Relaxed structures from a DFT study of the (20-25)[1-210] symmetric tilt grain boundary in hcp Re

They can include metastable forms and reference structures, such as a clean host or a free molecule. Learned potentials proposed many of the starting structures, and made any amorphous part.

One form of the boundary (Re68), relaxed in r2SCAN:
68
Lattice="2.7583 0 0 -1.3791 14.9093 0 0 0 24.4106" pbc="T T T"
Re 0.69 0.939 -0.002
Re 2.069 5.47 0.653
Re -0.69 9.439 0.713
Re 0.69 13.971 1.368
Re 2.069 2.786 1.496
Re 0.69 7.5 1.985
Re 0.69 11.428 2.141
Re 0.69 0.919 2.864
Re 0.69 4.634 2.886
Re -0.69 9.45 3.354
Re -0.69 13.351 3.751
Re 2.069 6.613 4.103
Re 2.069 2.694 4.368
Re 0.69 11.364 4.814
Re 2.069 0.186 5.393
Re 0.69 8.524 5.449
Re 0.69 4.718 5.485
Re 0.69 2.203 6.786
Re 2.069 6.69 6.786
Re -0.69 10.413 6.786
Re -0.69 13.12 6.786
Re 0.69 4.718 8.087
Re 0.69 8.524 8.123
Re 2.069 0.186 8.178
Re 0.69 11.364 8.757
Re 2.069 2.694 9.204
Re 2.069 6.613 9.469
Re -0.69 13.351 9.821
Re -0.69 9.45 10.217
Re 0.69 0.919 10.707
Re 0.69 4.634 10.685
Re 0.69 11.428 11.43
Re 0.69 7.5 11.587
Re 2.069 2.786 12.076
Re 0.69 13.971 12.203
Re 2.069 5.47 12.918
Re -0.69 9.439 12.859
Re 0.69 0.939 13.574
Re -0.69 12.123 13.701
Re 0.69 7.409 14.19
Re 0.69 3.481 14.346
Re 0.69 10.275 15.091
Re 0.69 13.991 15.07
Re 2.069 5.459 15.559
Re 2.069 1.558 15.956
Re -0.69 8.296 16.308
Re -0.69 12.215 16.573
Re 0.69 3.545 17.019
Re -0.69 14.724 17.599
Re 0.69 6.386 17.654
Re 0.69 10.191 17.69
Re 2.069 1.789 18.991
Re 2.069 4.496 18.991
Re -0.69 8.219 18.991
Re 0.69 12.706 18.991
Re 0.69 6.386 20.328
Re 0.69 10.191 20.292
Re -0.69 14.724 20.384
Re 0.69 3.545 20.963
Re -0.69 12.215 21.409
Re -0.69 8.296 21.674
Re 2.069 1.558 22.026
Re 2.069 5.459 22.423
Re 0.69 10.275 22.891
Re 0.69 13.991 22.912
Re 0.69 3.481 23.636
Re 0.69 7.409 23.792
Re -0.69 12.123 24.281

One form of the boundary (Re72), relaxed in r2SCAN:
72
Lattice="2.7583 0 0 -1.3791 14.9093 0 0 0 25.8767" pbc="T T T"
Re -0.69 13.422 0.031
Re 2.069 6.759 0.641
Re -0.69 10.725 0.919
Re 2.069 0.366 1.384
Re 2.069 4.204 1.389
Re 0.69 8.756 2.132
Re 0.69 12.647 2.297
Re 0.69 2.263 2.731
Re 0.69 6.153 2.896
Re -0.69 10.705 3.639
Re -0.69 14.543 3.644
Re 2.069 4.185 4.109
Re -0.69 8.15 4.388
Re 2.069 1.487 4.998
Re 0.69 12.619 5.111
Re 0.69 6.154 5.535
Re 0.69 10.127 5.985
Re 0.69 3.417 6.287
Re -0.69 14.425 6.57
Re -0.69 8.115 7.019
Re 2.069 5.299 7.649
Re -0.69 11.905 7.571
Re 2.069 1.52 7.673
Re 0.69 3.456 8.983
Re 0.69 7.183 8.983
Re 0.69 9.904 8.983
Re 0.69 13.922 8.983
Re 2.069 1.52 10.294
Re 2.069 5.299 10.318
Re -0.69 11.905 10.396
Re -0.69 8.115 10.947
Re -0.69 14.425 11.396
Re 0.69 3.417 11.68
Re 0.69 10.127 11.982
Re 0.69 6.154 12.431
Re 0.69 12.619 12.855
Re 2.069 1.487 12.969
Re -0.69 8.15 13.579
Re 2.069 4.185 13.857
Re -0.69 10.705 14.327
Re -0.69 14.543 14.322
Re 0.69 6.153 15.071
Re 0.69 2.263 15.235
Re 0.69 12.647 15.67
Re 0.69 8.756 15.834
Re 2.069 0.366 16.583
Re 2.069 4.204 16.578
Re -0.69 10.725 17.048
Re 2.069 6.759 17.326
Re -0.69 13.422 17.936
Re 0.69 2.291 18.05
Re 0.69 8.755 18.474
Re 0.69 4.782 18.923
Re 0.69 11.492 19.225
Re 2.069 0.484 19.509
Re 2.069 6.794 19.958
Re 2.069 3.004 20.509
Re -0.69 9.61 20.588
Re -0.69 13.389 20.611
Re 0.69 0.987 21.922
Re 0.69 5.005 21.922
Re 0.69 7.726 21.922
Re 0.69 11.454 21.922
Re -0.69 13.389 23.232
Re 2.069 3.004 23.334
Re -0.69 9.61 23.256
Re 2.069 6.794 23.886
Re 2.069 0.484 24.335
Re 0.69 11.492 24.618
Re 0.69 4.782 24.92
Re 0.69 8.755 25.37
Re 0.69 2.291 25.794

One form of the boundary (Re68), relaxed in r2SCAN:
68
Lattice="2.7583 0 0 -1.3791 14.9093 0 0 0 24.5639" pbc="T T T"
Re 2.075 6.732 0.279
Re -0.684 10.561 0.417
Re 2.096 0.223 0.955
Re 2.088 4.141 1.048
Re 0.684 8.618 1.76
Re 0.702 12.456 1.872
Re 0.738 2.122 2.39
Re 0.697 6.075 2.582
Re -0.69 10.511 3.165
Re -0.669 14.429 3.202
Re 2.117 4.085 3.684
Re -0.708 7.932 4.09
Re 0.7 12.379 4.56
Re 2.098 1.436 4.689
Re 0.605 6.076 5.403
Re 0.667 9.838 5.535
Re 0.9 3.538 5.846
Re -0.679 14.262 5.856
Re -0.726 7.876 6.949
Re -0.706 11.841 6.922
Re 0.622 1.43 7.221
Re 2.091 3.937 8.082
Re 0.679 13.936 8.203
Re 0.672 9.887 8.26
Re 0.682 6.133 8.526
Re 2.034 1.62 9.399
Re -0.705 11.979 9.621
Re -0.703 8.102 9.76
Re 0.683 3.749 10.386
Re -0.716 14.534 10.505
Re 0.677 10.063 11.059
Re 0.676 6.286 11.271
Re 2.057 1.746 11.924
Re 0.664 12.688 11.937
Re -0.696 8.178 12.56
Re 2.063 4.348 12.699
Re -0.717 14.686 13.237
Re -0.709 10.768 13.329
Re 0.695 6.292 14.041
Re 0.677 2.453 14.154
Re 0.642 12.788 14.672
Re 0.682 8.835 14.863
Re 2.069 4.398 15.447
Re 2.048 0.48 15.484
Re -0.738 10.824 15.966
Re 2.087 6.977 16.372
Re 0.679 2.53 16.842
Re -0.719 13.473 16.971
Re 0.774 8.833 17.685
Re 0.712 5.071 17.817
Re 2.059 0.647 18.138
Re 0.479 11.371 18.128
Re 2.085 3.069 19.204
Re 2.105 7.033 19.231
Re 0.757 13.48 19.503
Re -0.712 10.972 20.364
Re 0.7 0.973 20.485
Re 0.707 5.022 20.541
Re 0.697 8.776 20.808
Re -0.655 13.29 21.681
Re 2.085 2.93 21.903
Re 2.082 6.807 22.042
Re 0.696 11.16 22.668
Re 2.095 0.375 22.787
Re 0.702 4.847 23.341
Re 0.703 8.624 23.553
Re 0.715 2.221 24.219
Re -0.678 13.163 24.206

The cleaved cell (Re68), relaxed in r2SCAN:
68
Lattice="2.7583 0 0 -1.3791 14.9093 0 0 0 37.5639" pbc="T T F"
Re 0.708 1.422 7.119
Re -0.671 12.055 7.166
Re -0.671 7.895 7.325
Re 2.087 3.755 7.992
Re 0.709 14.09 8.11
Re 0.712 9.993 8.224
Re 0.711 6.007 8.573
Re 2.088 1.589 9.278
Re -0.666 12.037 9.618
Re -0.668 8.168 9.794
Re 0.709 3.695 10.307
Re -0.666 14.555 10.499
Re 0.71 10.111 11.035
Re 0.706 6.266 11.208
Re 2.088 1.754 11.877
Re 0.718 12.737 11.971
Re 2.08 4.352 12.625
Re -0.677 8.195 12.556
Re -0.656 14.698 13.206
Re -0.663 10.788 13.316
Re 0.69 6.307 14.023
Re 0.705 2.472 14.106
Re 0.745 12.808 14.669
Re 0.706 8.851 14.842
Re 2.075 4.412 15.406
Re 2.093 0.512 15.467
Re -0.632 10.843 15.946
Re 2.061 6.986 16.329
Re 0.707 2.543 16.801
Re -0.655 13.494 16.959
Re 0.624 8.839 17.675
Re 0.675 5.084 17.784
Re 2.088 0.662 18.109
Re 0.889 11.387 18.095
Re 2.061 3.083 19.176
Re 2.044 7.036 19.215
Re 0.63 13.491 19.486
Re -0.677 10.965 20.328
Re 0.682 0.977 20.457
Re 0.678 5.02 20.514
Re 0.686 8.771 20.803
Re -0.723 13.293 21.657
Re 2.058 2.927 21.872
Re 2.057 6.784 22.029
Re 0.686 11.158 22.628
Re 2.047 0.37 22.749
Re 0.674 4.828 23.311
Re 0.666 8.618 23.525
Re 0.673 2.18 24.224
Re -0.701 13.141 24.196
Re 2.052 6.695 24.807
Re -0.707 10.571 24.915
Re 2.052 0.204 25.496
Re 2.052 4.105 25.597
Re 0.674 8.578 26.294
Re 0.673 12.478 26.435
Re 0.673 2.103 26.926
Re 0.672 6.026 27.114
Re -0.707 10.5 27.659
Re -0.708 14.419 27.808
Re 2.052 4.019 28.312
Re -0.708 7.925 28.58
Re 0.669 12.42 29.166
Re 2.051 1.463 29.252
Re 0.673 5.914 29.718
Re 0.675 9.915 29.778
Re -0.708 14.407 30.289
Re 0.671 3.491 30.445

The cleaved cell (Re68), relaxed in r2SCAN:
68
Lattice="2.7583 0 0 -1.3791 14.9093 0 0 0 37.5639" pbc="T T F"
Re 2.072 1.856 6.534
Re 0.693 3.696 7.7
Re -0.686 14.771 7.774
Re 0.693 10.22 8.442
Re 0.693 6.221 8.519
Re 2.072 1.728 9.03
Re 0.693 12.775 9.023
Re -0.686 8.206 9.651
Re 2.072 4.349 9.943
Re -0.686 14.672 10.391
Re -0.686 10.776 10.512
Re 0.693 6.321 11.124
Re 0.693 2.461 11.34
Re 0.693 12.808 11.824
Re 0.693 8.847 12.002
Re 2.072 4.415 12.612
Re 2.072 0.499 12.657
Re -0.686 10.856 13.17
Re 2.072 6.98 13.542
Re 0.693 2.533 13.989
Re -0.686 13.491 14.124
Re 0.693 8.835 14.793
Re 0.693 5.093 15.002
Re 2.072 0.666 15.311
Re 0.693 11.435 15.275
Re 2.072 3.087 16.38
Re 2.072 7.049 16.371
Re 0.693 13.519 16.685
Re -0.686 10.98 17.49
Re 0.693 1.008 17.66
Re 0.693 5.035 17.7
Re 0.693 8.796 17.969
Re -0.686 13.343 18.85
Re 2.072 2.957 19.082
Re 2.072 6.806 19.199
Re 0.693 11.216 19.777
Re 2.072 0.426 19.967
Re 0.693 4.855 20.515
Re 0.693 8.673 20.667
Re -0.686 13.226 21.365
Re 0.693 2.23 21.459
Re 2.072 6.759 21.963
Re -0.686 10.618 22.094
Re 2.072 0.269 22.712
Re 2.072 4.145 22.812
Re 0.693 8.647 23.414
Re 0.693 12.52 23.585
Re 0.693 2.173 24.209
Re 0.693 6.046 24.231
Re -0.686 10.55 24.828
Re -0.686 14.502 24.981
Re 2.072 4.109 25.554
Re -0.686 7.945 25.649
Re 0.693 12.441 26.229
Re 2.072 1.501 26.646
Re 0.693 6.064 26.977
Re 0.693 9.848 27.148
Re -0.686 14.278 27.578
Re 0.693 3.568 27.846
Re -0.686 7.916 28.446
Re -0.686 11.752 28.572
Re 0.693 1.309 29.207
Re 0.693 5.756 29.655
Re 0.693 13.837 29.833
Re 0.693 9.82 29.993
Re 2.072 3.53 30.073
Re -0.686 7.708 30.884
Re -0.686 11.911 31.03

The cleaved cell (Re68), relaxed in r2SCAN under constraints:
68
Lattice="2.7583 0 0 -1.3791 14.9093 0 0 0 37.5639" pbc="T T F"
Re 0.672 1.406 7.124
Re -0.703 12.034 7.162
Re -0.706 7.872 7.32
Re 2.052 3.737 8
Re 0.673 14.072 8.111
Re 0.671 9.969 8.219
Re 0.67 5.988 8.574
Re 2.051 1.571 9.285
Re -0.71 12.017 9.613
Re -0.708 8.144 9.791
Re 0.672 3.677 10.315
Re -0.709 14.535 10.496
Re 0.675 10.089 11.03
Re 0.682 6.246 11.216
Re 2.053 1.738 11.885
Re 0.665 12.715 11.962
Re 2.063 4.332 12.638
Re -0.694 8.175 12.552
Re -0.718 14.682 13.203
Re -0.709 10.767 13.311
Re 0.695 6.292 14.018
Re 0.677 2.453 14.13
Re 0.642 12.788 14.648
Re 0.682 8.835 14.84
Re 2.069 4.398 15.423
Re 2.048 0.48 15.461
Re -0.738 10.824 15.943
Re 2.087 6.977 16.349
Re 0.679 2.53 16.818
Re -0.719 13.473 16.948
Re 0.774 8.833 17.661
Re 0.712 5.071 17.793
Re 2.059 0.647 18.114
Re 0.479 11.371 18.104
Re 2.085 3.069 19.18
Re 2.105 7.033 19.207
Re 0.757 13.48 19.479
Re -0.712 10.972 20.34
Re 0.7 0.973 20.461
Re 0.707 5.022 20.518
Re 0.697 8.776 20.785
Re -0.655 13.29 21.658
Re 2.085 2.93 21.88
Re 2.082 6.807 22.018
Re 0.696 11.16 22.644
Re 2.095 0.375 22.763
Re 0.702 4.847 23.317
Re 0.703 8.624 23.529
Re 0.715 2.221 24.195
Re -0.678 13.163 24.182
Re 2.075 6.732 24.819
Re -0.684 10.561 24.957
Re 2.096 0.223 25.495
Re 2.088 4.141 25.588
Re 0.684 8.618 26.3
Re 0.703 12.504 26.432
Re 0.707 2.13 26.913
Re 0.701 6.054 27.121
Re -0.683 10.535 27.68
Re -0.673 14.446 27.804
Re 2.085 4.044 28.306
Re -0.681 7.955 28.594
Re 2.085 1.493 29.239
Re 0.708 12.452 29.172
Re 0.695 5.938 29.717
Re 0.688 9.945 29.795
Re -0.673 14.441 30.287
Re 0.716 3.513 30.44

The cleaved cell (Re68), relaxed in r2SCAN under constraints:
68
Lattice="2.7583 0 0 -1.3791 14.9093 0 0 0 37.5639" pbc="T T F"
Re 0.673 1.456 6.832
Re -0.707 12.084 6.818
Re 2.055 3.758 7.714
Re 0.675 14.079 7.786
Re 0.674 10.136 8.101
Re 0.673 5.947 8.477
Re 2.054 1.582 8.99
Re -0.707 12.08 9.285
Re -0.705 8.142 9.354
Re 0.676 3.67 10.023
Re -0.708 14.572 10.224
Re 0.675 10.061 10.702
Re 0.68 6.259 10.945
Re 2.056 1.74 11.594
Re 0.668 12.703 11.661
Re -0.697 8.186 12.186
Re 2.062 4.336 12.339
Re -0.718 14.672 12.897
Re -0.708 10.78 13.02
Re 0.695 6.292 13.713
Re 0.677 2.453 13.826
Re 0.642 12.788 14.344
Re 0.682 8.835 14.535
Re 2.069 4.398 15.119
Re 2.048 0.48 15.156
Re -0.738 10.824 15.638
Re 2.087 6.977 16.044
Re 0.679 2.53 16.514
Re -0.719 13.473 16.643
Re 0.774 8.833 17.356
Re 0.712 5.071 17.488
Re 2.059 0.647 17.81
Re 0.479 11.371 17.8
Re 2.085 3.069 18.876
Re 2.105 7.033 18.903
Re 0.757 13.48 19.175
Re -0.712 10.972 20.036
Re 0.7 0.973 20.157
Re 0.707 5.022 20.213
Re 0.697 8.776 20.48
Re -0.655 13.29 21.353
Re 2.085 2.93 21.575
Re 2.082 6.807 21.713
Re 0.696 11.16 22.34
Re 2.095 0.375 22.458
Re 0.702 4.847 23.012
Re 0.703 8.624 23.225
Re 0.715 2.221 23.891
Re -0.678 13.163 23.878
Re 2.075 6.732 24.514
Re -0.684 10.561 24.652
Re 2.096 0.223 25.19
Re 2.088 4.141 25.283
Re 0.684 8.618 25.995
Re 0.706 12.47 26.171
Re 0.712 2.131 26.623
Re 0.695 6.028 26.786
Re -0.679 10.526 27.358
Re -0.664 14.423 27.488
Re 2.087 4.054 28.032
Re -0.704 7.9 28.245
Re 2.092 1.498 28.929
Re 0.739 12.383 28.914
Re 0.657 5.975 29.578
Re 0.654 9.857 29.593
Re -0.646 14.419 29.941
Re 0.757 3.485 30.151
Re -0.727 7.964 30.746
